Relaxed structures from a DFT study of interstitial H near the interface of monoclinic HfO2(001) on amorphous SiO2

They can include metastable forms and reference structures, such as a clean host or a free molecule. Learned potentials proposed many of the starting structures, and made any amorphous part.

A periodic cell (HHf50O178Si39, charge +1), relaxed in r2SCAN:
268
Lattice="11.4649 0 0 0.1224 11.5557 0 0 0 26.6217" pbc="T T T"
O 10.484 1.84 0.113
O 0.521 4.076 0.056
O 2.888 8.627 0.097
O 7.941 8.83 0.113
O 3.444 11.316 0.086
O 1.165 6.728 0.21
O 6.165 4.147 0.294
O 2.79 2.293 0.501
O 9.644 5.312 0.52
O 0.598 9.309 0.503
O 7.463 0.257 0.616
Hf 5.694 11.405 0.651
O 5.457 7.007 0.779
Hf 3.544 6.772 0.976
Hf 10.004 9.017 0.973
Hf 0.784 2.235 1.214
Hf 7.766 4.495 1.237
Hf 9.131 0.787 1.402
Hf 4.73 3.18 1.351
Hf 2.413 10.096 1.545
Hf 0.133 5.583 1.576
Hf 6.827 7.997 1.677
O 1.197 0.314 1.777
O 8.316 2.692 1.816
O 3.626 4.883 1.762
O 5.857 9.74 1.891
O 10.641 7.361 2.011
O 5.48 1.453 2.344
O 10.138 10.694 2.411
O 0.92 3.778 2.54
O 7.757 6.173 2.463
O 3.3 8.364 2.582
O 10.823 1.752 2.738
O 8.62 8.677 2.737
O 6.305 4.032 2.82
O 1.698 6.279 2.81
O 3.854 10.968 2.794
O 3.55 2.846 3.227
O 10.33 5.12 3.232
O 8.144 0.56 3.29
O 1.245 9.734 3.268
O 5.901 7.591 3.507
Hf 0.219 0.003 3.647
Hf 7.149 2.302 3.675
Hf 2.639 4.617 3.682
Hf 9.505 6.977 3.712
Hf 4.849 9.359 3.749
Hf 3.983 1.057 4.022
Hf 10.869 3.357 4.142
Hf 1.783 7.938 4.124
Hf 8.679 10.31 4.101
Hf 6.333 5.696 4.162
O 1.946 0.786 4.414
O 8.863 3.04 4.511
O 4.334 5.405 4.475
O 6.67 10.031 4.477
O 11.239 7.557 4.581
O 5.876 1.317 5.038
O 1.317 3.639 5.092
O 8.229 5.934 5.117
O 10.559 10.553 5.063
O 3.66 8.25 5.171
O 11.149 1.469 5.327
O 6.606 3.784 5.384
O 2.074 6.088 5.409
O 8.966 8.395 5.4
O 4.389 10.723 5.371
O 3.608 2.047 5.912
O 1.38 8.992 5.921
O 8.292 11.313 5.948
O 10.51 4.397 5.958
O 5.974 6.605 6.065
Hf 1.599 1.745 6.265
Hf 8.491 4.065 6.331
Hf 10.87 8.64 6.346
Hf 6.298 10.966 6.305
Hf 3.945 6.37 6.363
Hf 9.918 0.427 6.714
Hf 5.333 2.744 6.707
Hf 3.126 9.655 6.747
Hf 0.785 5.087 6.759
Hf 7.71 7.367 6.792
O 4.369 4.526 7.118
O 6.749 9.152 7.147
O 2.163 11.453 7.056
O 8.994 2.247 7.153
O 11.344 6.888 7.26
O 6.232 1.052 7.678
O 1.659 3.381 7.692
O 10.899 10.292 7.671
O 8.597 5.677 7.762
O 4.034 7.965 7.787
O 0.117 1.31 7.903
O 7.038 3.641 7.979
O 2.463 5.939 8.027
O 4.799 10.521 7.977
O 9.37 8.217 8.091
O 2.007 9.289 8.512
O 8.858 0.09 8.584
O 4.301 2.427 8.566
O 11.162 4.746 8.61
O 6.699 7.067 8.7
Hf 1.092 11.107 8.85
Hf 7.915 1.886 8.907
Hf 3.349 4.223 8.935
Hf 5.695 8.829 8.984
Hf 10.259 6.544 9.077
Hf 4.727 0.589 9.309
Hf 0.14 2.919 9.304
Hf 7.148 5.222 9.391
Hf 2.552 7.556 9.435
Hf 9.397 9.841 9.42
O 2.719 0.229 9.695
O 5.137 4.936 9.791
O 7.408 9.551 9.826
O 9.639 2.439 9.897
O 0.56 7.117 9.987
O 6.622 0.834 10.289
O 2.019 3.158 10.255
O 11.284 10.127 10.269
O 0.428 1.033 10.411
O 9.002 5.395 10.369
O 4.453 7.752 10.408
O 7.341 3.324 10.525
O 2.867 5.584 10.601
O 5.124 10.218 10.616
O 9.74 7.961 10.823
O 4.336 1.569 11.11
O 2.174 8.842 11.098
O 11.266 3.868 11.227
O 9.037 10.889 11.291
Hf 2.3 1.341 11.416
O 6.778 6.181 11.515
Hf 9.222 3.69 11.58
Hf 4.784 5.91 11.577
Hf 0.205 8.259 11.709
Hf 7.059 10.493 11.68
Hf 10.672 0.174 11.793
Hf 6.154 2.214 11.814
Hf 1.547 4.608 11.977
Hf 3.858 9.386 12.021
O 5.093 3.928 12.408
O 2.825 11.121 12.447
O 1.554 6.831 12.539
Hf 8.423 7.075 12.456
O 7.56 8.839 12.547
O 9.676 1.713 12.826
O 2.595 2.955 12.772
O 0.171 10.114 12.779
O 7.246 0.702 12.919
O 0.824 0.865 12.886
O 7.658 3.122 13.036
O 4.116 7.558 12.978
O 9.416 5.047 13.058
O 5.353 10.625 13.148
O 3.338 5.265 13.242
O 10.559 7.184 13.23
Si 4.008 3.328 13.509
Si 1.488 10.914 13.493
O 4.863 1.781 13.588
O 0.506 4.813 13.625
Si 2.796 6.765 13.588
Si 8.279 1.762 13.679
O 2.232 9.331 13.866
Si 10.653 5.655 13.952
Si 5.001 0.245 14.258
O 8.058 6.875 14.414
H 9.026 10.27 14.458
O 9.855 10.62 14.806
O 3.911 3.595 15.059
O 2.398 7.145 15.109
O 1.302 11.327 15.091
O 3.79 11.515 15.077
O 8.194 1.761 15.295
Si 1.822 8.658 15.327
O 6.129 0.307 15.398
O 10.503 5.454 15.548
O 0.229 8.713 15.536
Si 8.135 7.313 15.957
Si 10.373 9.569 15.97
O 9.142 8.566 16.143
Si 2.591 11.122 16.065
Si 6.883 1.45 16.257
O 5.996 2.803 16.456
Si 4.589 3.624 16.513
O 6.675 7.737 16.463
O 2.587 9.535 16.45
O 4.73 5.191 16.857
Si 10.163 5.628 17.129
O 8.661 6.221 17.056
O 10.662 10.352 17.345
O 2.542 0.44 17.374
O 3.507 2.947 17.486
O 4.446 7.764 17.636
O 7.185 0.81 17.704
O 11.323 6.617 17.722
Si 5.974 8.332 17.78
O 6.299 9.916 17.787
Si 4.046 6.209 17.93
O 2.447 6.02 17.979
O 10.149 4.361 18.175
Si 2.915 1.703 18.303
Si 7.12 11.034 18.644
Si 1.076 6.35 18.774
Si 10.258 10.601 18.898
O 1.523 2.097 18.983
O 8.637 10.618 19.059
O 6.501 7.764 19.214
O 10.869 0.415 19.344
O 4.065 1.27 19.32
O 4.735 5.793 19.334
Si 10.7 4.285 19.734
O 0.628 5.122 19.73
O 1.344 7.663 19.652
O 10.852 9.417 19.83
Si 0.397 1.514 19.991
O 6.186 11.265 19.952
Si 5.987 6.497 20.078
O 10.934 2.793 20.297
O 7.222 5.487 20.273
Si 0.779 8.907 20.486
O 1.919 10.07 20.458
Si 4.894 0.663 20.555
O 9.677 4.939 20.802
O 1.204 0.912 21.279
O 5.734 1.827 21.276
Si 8.222 5.043 21.466
O 5.408 6.888 21.547
O 3.882 11.522 21.516
Si 2.283 11.178 21.598
O 7.667 3.609 22.05
O 5.14 4.243 21.97
O 0.537 8.495 22.038
Si 6.161 3.017 22.257
Si 4.987 5.732 22.599
O 8.231 6.191 22.636
O 1.829 10.536 23.04
O 3.504 5.865 23.159
Si 0.793 9.31 23.412
O 5.982 2.392 23.756
O 5.979 5.811 23.877
Si 7.375 6.586 23.97
O 10.847 9.833 23.98
O 10.107 0.698 24.337
O 7.099 8.148 24.253
O 11.194 2.988 24.42
O 1.718 4.607 24.375
O 8.312 10.367 24.49
O 3.497 1.407 24.565
Si 3.213 5.141 24.585
O 1.354 8.35 24.588
Si 4.796 2.389 24.837
O 10.738 5.521 24.754
Si 9.83 10.752 24.808
O 4.165 3.863 24.913
Si 0.324 4.348 25.065
Si 11.07 1.613 25.207
O 8.161 6.011 25.273
Si 7.285 9.391 25.285
O 1.11 1.077 25.677
O 5.958 10.193 25.703
O 3.439 6.159 25.762
Si 9.692 6.221 25.762
Si 2.748 1.083 25.966
O 10.138 7.733 26.002
Si 1.388 8.204 26.19
O 5.232 1.809 26.314
O 9.979 10.766 26.432

A periodic cell (HHf50O178Si39, net moment 1 μB), relaxed in r2SCAN:
268
Lattice="11.4649 0 0 0.1224 11.5557 0 0 0 26.6217" pbc="T T T"
O 10.495 1.859 0.118
O 0.53 4.101 0.066
O 2.898 8.654 0.128
O 7.943 8.852 0.121
O 3.455 11.339 0.097
O 1.174 6.75 0.222
O 6.167 4.176 0.294
O 2.794 2.316 0.511
O 9.647 5.332 0.528
O 0.602 9.333 0.533
O 7.471 0.265 0.636
Hf 5.696 11.428 0.677
O 5.456 7.02 0.804
Hf 3.543 6.791 1.002
Hf 10.005 9.041 0.991
Hf 0.79 2.255 1.229
Hf 7.766 4.517 1.244
Hf 9.137 0.811 1.419
Hf 4.739 3.206 1.37
Hf 0.138 5.606 1.593
Hf 2.422 10.123 1.573
Hf 6.828 8.018 1.693
O 1.205 0.34 1.789
O 8.315 2.71 1.807
O 3.621 4.897 1.762
O 5.85 9.756 1.892
O 10.641 7.381 2.013
O 5.486 1.47 2.35
O 10.143 10.714 2.419
O 0.925 3.797 2.55
O 7.76 6.192 2.468
O 3.304 8.383 2.601
O 10.825 1.773 2.744
O 8.623 8.7 2.741
O 6.303 4.051 2.816
O 1.706 6.302 2.814
O 3.863 10.992 2.804
O 3.561 2.87 3.241
O 10.346 5.149 3.244
O 8.162 0.59 3.31
O 1.255 9.762 3.287
O 5.915 7.62 3.525
Hf 0.22 0.028 3.667
Hf 7.149 2.326 3.686
Hf 2.638 4.638 3.701
Hf 9.507 7.001 3.725
Hf 4.849 9.38 3.772
Hf 3.983 1.078 4.043
Hf 1.788 7.96 4.147
Hf 8.678 10.329 4.121
Hf 10.873 3.378 4.158
Hf 6.334 5.714 4.174
O 1.946 0.806 4.424
O 8.862 3.089 4.484
O 4.334 5.436 4.467
O 6.666 10.072 4.466
O 11.241 7.588 4.58
O 5.879 1.339 5.04
O 1.325 3.662 5.101
O 8.234 5.958 5.117
O 10.566 10.577 5.077
O 3.664 8.276 5.186
O 11.152 1.494 5.334
O 6.603 3.804 5.374
O 2.078 6.112 5.409
O 8.966 8.417 5.396
O 4.384 10.748 5.38
O 3.607 2.055 5.923
O 1.379 9.011 5.936
O 10.511 4.402 5.968
O 8.294 11.292 5.971
O 5.976 6.602 6.072
Hf 1.597 1.758 6.291
Hf 8.486 4.081 6.334
Hf 6.29 10.984 6.322
Hf 3.945 6.388 6.378
Hf 10.867 8.661 6.362
Hf 9.917 0.447 6.732
Hf 5.334 2.762 6.718
Hf 0.788 5.105 6.776
Hf 7.713 7.381 6.802
Hf 3.117 9.684 6.778
O 8.935 2.234 7.079
O 4.352 4.535 7.107
O 6.717 9.15 7.113
O 2.152 11.475 7.077
O 11.35 6.911 7.247
O 6.222 1.066 7.67
O 1.661 3.39 7.702
O 10.901 10.298 7.701
O 8.601 5.682 7.757
O 4.025 7.98 7.79
O 0.108 1.326 7.917
O 7.025 3.661 7.967
O 2.466 5.954 8.027
O 4.794 10.54 7.984
O 9.369 8.226 8.081
O 2.01 9.318 8.54
O 8.892 0.138 8.596
O 4.301 2.445 8.572
O 11.196 4.788 8.603
O 6.702 7.085 8.692
Hf 7.908 1.917 8.9
Hf 3.339 4.231 8.947
Hf 1.071 11.14 8.903
Hf 5.693 8.846 8.982
Hf 10.266 6.56 9.085
Hf 4.722 0.615 9.337
Hf 0.137 2.945 9.331
Hf 7.152 5.241 9.396
Hf 2.555 7.572 9.449
Hf 9.417 9.865 9.425
O 2.703 0.247 9.709
O 9.611 2.631 9.732
O 7.41 9.596 9.748
O 5.126 4.953 9.766
O 0.569 7.127 9.993
O 6.629 0.866 10.266
O 2.038 3.162 10.28
O 11.315 10.125 10.33
O 8.986 5.5 10.372
O 4.466 7.76 10.403
O 0.383 1.063 10.468
O 7.328 3.361 10.529
O 2.858 5.598 10.606
O 5.128 10.227 10.611
O 9.755 7.998 10.82
O 4.336 1.547 11.137
O 2.194 8.815 11.13
O 11.266 3.948 11.195
O 9.03 10.859 11.234
Hf 2.282 1.327 11.45
O 6.77 6.143 11.49
Hf 9.19 3.685 11.585
Hf 4.788 5.891 11.568
Hf 0.221 8.254 11.727
Hf 7.058 10.483 11.656
Hf 10.633 0.101 11.928
Hf 6.209 2.21 11.854
Hf 1.542 4.603 11.984
Hf 3.898 9.367 12.032
O 9.702 1.88 12.44
O 5.116 3.922 12.412
Hf 8.434 7.058 12.381
O 7.463 8.764 12.421
O 2.829 11.08 12.446
O 1.568 6.827 12.595
O 2.594 2.942 12.79
O 7.22 0.65 12.857
O 0.85 0.809 12.949
O 0.2 10.025 12.903
O 4.158 7.524 12.964
O 7.734 2.972 13.052
O 9.375 5.057 13.052
O 3.353 5.238 13.232
O 10.562 7.166 13.212
O 5.345 10.595 13.165
Si 4.021 3.318 13.5
Si 1.53 10.866 13.539
Si 8.47 1.515 13.63
O 4.88 1.78 13.594
O 0.479 4.785 13.626
Si 2.845 6.742 13.593
O 9.501 0.113 13.833
Si 10.629 5.64 13.933
O 2.33 9.305 13.918
Si 5.032 0.245 14.249
O 8.059 6.91 14.363
H 9.799 11.167 14.656
O 3.683 0.006 15.072
O 3.927 3.603 15.051
O 2.552 7.103 15.142
O 1.339 11.258 15.157
O 8.213 1.778 15.27
O 6.151 0.301 15.396
Si 1.97 8.608 15.377
O 10.48 5.443 15.536
O 0.385 8.563 15.66
Si 8.173 7.416 15.871
O 9.2 8.681 15.948
Si 10.57 9.507 16.054
Si 2.666 11.102 16.092
Si 6.926 1.465 16.213
O 6.73 7.852 16.422
O 6 2.793 16.466
Si 4.6 3.612 16.501
O 2.727 9.517 16.481
O 4.743 5.176 16.87
O 8.708 6.383 17.032
Si 10.157 5.676 17.106
O 2.63 0.396 17.421
O 3.49 2.948 17.46
O 10.753 10.132 17.532
O 4.497 7.75 17.617
O 7.217 0.824 17.68
O 11.347 6.625 17.699
Si 6.008 8.356 17.762
O 6.273 9.948 17.815
Si 4.075 6.208 17.93
O 2.472 6.058 18.008
O 10.096 4.427 18.178
Si 2.917 1.715 18.301
Si 7.113 11.075 18.635
Si 1.08 6.37 18.768
O 1.483 2.078 18.919
Si 10.239 10.561 19.008
O 8.616 10.619 19.081
O 6.539 7.766 19.191
O 4.76 5.804 19.341
O 10.837 0.408 19.364
O 4.038 1.382 19.387
Si 10.687 4.313 19.718
O 0.626 5.131 19.71
O 1.289 7.692 19.652
O 6.173 11.335 19.936
Si 0.379 1.522 19.963
O 10.789 9.447 20.048
Si 6.013 6.516 20.072
O 10.919 2.809 20.253
O 7.245 5.506 20.284
O 1.901 10.077 20.479
Si 4.886 0.712 20.572
Si 0.768 8.906 20.551
O 9.695 4.956 20.826
O 1.207 0.942 21.25
O 5.739 1.844 21.33
Si 8.238 5.068 21.483
O 5.429 6.915 21.541
O 3.875 11.538 21.516
Si 2.274 11.204 21.597
O 5.153 4.273 21.981
O 7.679 3.637 22.072
O 0.614 8.457 22.101
Si 6.172 3.05 22.286
Si 5 5.766 22.601
O 8.245 6.223 22.646
O 1.817 10.582 23.047
O 3.518 5.902 23.165
Si 0.813 9.335 23.442
O 6 2.442 23.792
O 5.991 5.846 23.879
Si 7.387 6.621 23.98
O 10.848 9.845 23.976
O 10.128 0.716 24.341
O 7.108 8.182 24.259
O 11.22 3.007 24.428
O 1.723 4.659 24.383
O 8.322 10.395 24.499
O 3.51 1.438 24.579
Si 3.221 5.185 24.596
O 1.38 8.4 24.628
O 10.736 5.537 24.763
Si 9.842 10.771 24.815
Si 4.803 2.427 24.861
O 4.163 3.899 24.92
Si 0.334 4.373 25.077
Si 11.087 1.631 25.217
O 8.167 6.041 25.281
Si 7.291 9.423 25.299
O 1.123 1.088 25.682
O 5.965 10.227 25.709
O 3.451 6.203 25.771
Si 9.698 6.245 25.775
Si 2.76 1.106 25.98
O 10.146 7.757 26.009
Si 1.399 8.233 26.225
O 5.237 1.839 26.332
O 9.993 10.783 26.436

A periodic cell (HHf50O178Si39, charge +1), relaxed in r2SCAN:
268
Lattice="11.4649 0 0 0.1224 11.5557 0 0 0 26.6217" pbc="T T T"
O 10.507 1.854 0.127
O 0.532 4.099 0.075
O 7.949 8.839 0.107
O 3.469 11.345 0.098
O 1.179 6.75 0.232
O 2.916 8.652 0.154
O 6.201 4.178 0.3
O 2.812 2.323 0.517
O 9.641 5.347 0.496
O 7.487 0.256 0.641
O 0.617 9.336 0.556
Hf 5.711 11.425 0.679
O 5.466 7.011 0.813
Hf 3.554 6.788 1.029
Hf 10.016 9.039 0.995
Hf 0.805 2.253 1.237
Hf 7.795 4.511 1.258
Hf 9.151 0.806 1.426
Hf 4.766 3.208 1.375
Hf 0.144 5.604 1.596
Hf 2.44 10.129 1.585
Hf 6.84 8.015 1.691
O 1.223 0.341 1.796
O 8.334 2.702 1.819
O 3.642 4.891 1.773
O 5.862 9.751 1.892
O 10.646 7.375 2.013
O 5.504 1.468 2.352
O 10.159 10.71 2.426
O 7.774 6.191 2.475
O 0.938 3.797 2.556
O 3.32 8.381 2.616
O 8.633 8.699 2.739
O 10.841 1.77 2.751
O 6.318 4.046 2.822
O 1.721 6.299 2.811
O 3.883 10.992 2.809
O 3.577 2.867 3.247
O 10.343 5.138 3.233
O 8.175 0.584 3.316
O 1.272 9.763 3.297
O 5.932 7.618 3.529
Hf 0.233 0.024 3.673
Hf 7.163 2.319 3.69
Hf 2.652 4.632 3.702
Hf 9.516 6.997 3.724
Hf 4.866 9.376 3.776
Hf 3.997 1.076 4.046
Hf 1.801 7.956 4.15
Hf 8.692 10.325 4.123
Hf 10.886 3.374 4.159
Hf 6.347 5.711 4.174
O 1.961 0.802 4.431
O 8.877 3.078 4.494
O 4.347 5.437 4.467
O 6.681 10.073 4.469
O 11.252 7.581 4.582
O 5.892 1.335 5.046
O 1.337 3.656 5.106
O 8.247 5.954 5.122
O 10.58 10.572 5.085
O 3.676 8.272 5.19
O 11.165 1.491 5.342
O 6.616 3.799 5.377
O 2.089 6.107 5.408
O 8.978 8.415 5.396
O 4.397 10.744 5.385
O 3.62 2.048 5.931
O 1.391 9.006 5.941
O 10.523 4.408 5.964
O 8.309 11.295 5.975
O 5.989 6.596 6.077
Hf 1.612 1.754 6.293
Hf 8.501 4.077 6.332
Hf 6.304 10.985 6.321
Hf 3.958 6.385 6.372
Hf 10.88 8.659 6.36
Hf 9.931 0.444 6.735
Hf 5.348 2.76 6.716
Hf 0.8 5.099 6.771
Hf 7.726 7.379 6.797
Hf 3.13 9.682 6.774
O 8.961 2.238 7.096
O 4.356 4.526 7.1
O 6.73 9.148 7.11
O 2.163 11.471 7.086
O 11.364 6.906 7.25
O 6.236 1.066 7.678
O 1.672 3.387 7.707
O 10.912 10.296 7.709
O 8.618 5.679 7.763
O 4.036 7.98 7.785
O 0.121 1.322 7.931
O 7.04 3.657 7.966
O 2.476 5.951 8.024
O 4.806 10.54 7.988
O 9.383 8.226 8.081
O 2.02 9.315 8.543
O 8.903 0.136 8.601
O 4.313 2.442 8.579
O 11.199 4.774 8.604
O 6.721 7.087 8.69
Hf 7.919 1.912 8.898
Hf 3.345 4.224 8.935
Hf 1.083 11.135 8.906
Hf 5.71 8.845 8.971
Hf 10.28 6.553 9.074
Hf 4.729 0.613 9.336
Hf 0.147 2.936 9.334
Hf 7.17 5.238 9.382
Hf 2.568 7.568 9.43
Hf 9.431 9.865 9.422
O 2.711 0.244 9.719
O 5.139 4.959 9.74
O 7.424 9.601 9.748
O 9.623 2.607 9.766
O 0.58 7.115 9.996
O 6.639 0.863 10.273
O 2.043 3.156 10.286
O 11.327 10.116 10.341
O 8.999 5.506 10.391
O 4.474 7.761 10.382
O 0.389 1.054 10.49
O 7.342 3.364 10.528
O 2.866 5.593 10.601
O 5.143 10.227 10.612
O 9.762 8.002 10.812
O 4.343 1.531 11.149
O 2.207 8.802 11.128
O 11.273 3.95 11.204
O 9.041 10.867 11.245
Hf 2.289 1.315 11.464
Hf 4.805 5.896 11.53
O 6.781 6.159 11.46
Hf 9.201 3.668 11.587
Hf 7.067 10.493 11.647
Hf 0.243 8.26 11.71
Hf 6.215 2.211 11.848
Hf 10.641 0.101 11.945
Hf 1.557 4.598 11.967
Hf 3.912 9.37 12.015
Hf 8.447 7.061 12.309
O 5.134 3.934 12.38
O 7.485 8.773 12.411
O 2.81 11.053 12.446
O 9.73 1.877 12.51
O 1.59 6.828 12.625
O 2.605 2.946 12.787
O 7.221 0.646 12.878
O 4.197 7.522 12.931
O 0.191 10.01 12.913
O 0.857 0.799 12.977
O 7.743 2.972 13.047
O 9.374 5.062 13.058
O 3.381 5.227 13.213
O 10.575 7.174 13.197
O 5.33 10.614 13.182
Si 4.032 3.362 13.479
Si 1.514 10.844 13.549
Si 8.464 1.519 13.647
O 4.907 1.823 13.591
O 0.494 4.776 13.632
Si 2.899 6.738 13.574
O 9.503 0.117 13.906
Si 10.653 5.651 13.874
O 2.335 9.274 13.921
Si 5.015 0.286 14.241
O 8.012 6.929 14.313
H 9.4 10.977 14.527
O 3.629 0.126 15.032
O 3.94 3.635 15.036
O 2.726 7.097 15.145
O 1.305 11.185 15.172
O 8.173 1.804 15.284
O 6.1 0.331 15.428
Si 2.138 8.593 15.396
O 10.521 5.527 15.515
Si 8.12 7.324 15.832
O 0.59 8.412 15.836
O 9.413 8.339 16.073
Si 2.658 11.14 16.063
Si 6.887 1.5 16.228
O 6.785 7.969 16.422
O 5.98 2.841 16.503
Si 4.568 3.639 16.499
O 2.869 9.564 16.454
Si 10.812 8.448 16.82
O 4.643 5.209 16.89
O 8.479 6.13 16.931
Si 9.976 5.584 17.006
O 2.558 0.42 17.404
O 3.448 2.969 17.44
O 4.483 7.791 17.532
O 7.193 0.862 17.699
O 11.044 6.876 17.672
Si 5.981 8.405 17.743
O 10.803 9.697 17.807
O 6.23 9.994 17.835
O 2.324 6.263 17.913
Si 3.974 6.29 17.884
O 10.126 4.398 18.075
Si 2.905 1.722 18.278
Si 7.09 11.112 18.645
Si 0.967 6.506 18.735
O 1.495 2.118 18.934
O 8.609 10.627 19.042
Si 10.221 10.525 19.107
O 10.863 0.395 19.208
O 6.469 7.771 19.165
O 4.054 1.353 19.32
O 4.571 5.92 19.342
O 0.506 5.232 19.58
O 1.058 7.831 19.589
Si 10.624 4.306 19.656
Si 0.36 1.513 19.907
O 6.184 11.355 19.972
Si 5.894 6.542 20.054
O 10.889 2.813 20.175
O 7.11 5.495 20.216
O 10.705 9.613 20.355
O 1.887 10.086 20.499
Si 4.869 0.736 20.558
O 9.586 4.969 20.682
Si 0.708 8.984 20.658
O 1.128 0.931 21.223
O 5.689 1.895 21.295
Si 8.143 5.09 21.402
O 3.713 0.038 21.498
O 5.366 6.942 21.535
Si 2.246 11.236 21.607
O 7.64 3.66 22.019
O 5.117 4.305 21.986
O 0.685 8.42 22.161
Si 6.134 3.077 22.275
O 8.199 6.265 22.535
Si 4.974 5.796 22.618
O 1.801 10.614 23.055
O 3.502 5.926 23.201
Si 0.835 9.344 23.49
O 6 2.444 23.768
O 6.004 5.878 23.858
Si 7.403 6.655 23.921
O 10.853 9.832 23.979
O 7.122 8.21 24.22
O 10.155 0.709 24.34
O 11.205 3.013 24.438
O 1.753 4.599 24.399
O 8.333 10.409 24.501
O 3.522 1.453 24.583
Si 3.231 5.178 24.625
O 1.42 8.425 24.662
O 10.795 5.562 24.756
Si 9.854 10.771 24.822
Si 4.822 2.431 24.864
O 4.208 3.914 24.924
Si 0.35 4.368 25.086
Si 11.097 1.634 25.226
O 8.226 6.06 25.177
Si 7.301 9.429 25.291
O 1.139 1.103 25.686
Si 9.727 6.263 25.745
O 5.974 10.229 25.706
O 3.445 6.194 25.799
Si 2.776 1.115 25.987
O 10.171 7.773 26.001
O 5.262 1.841 26.33
Si 1.416 8.236 26.257
O 10.009 10.78 26.44
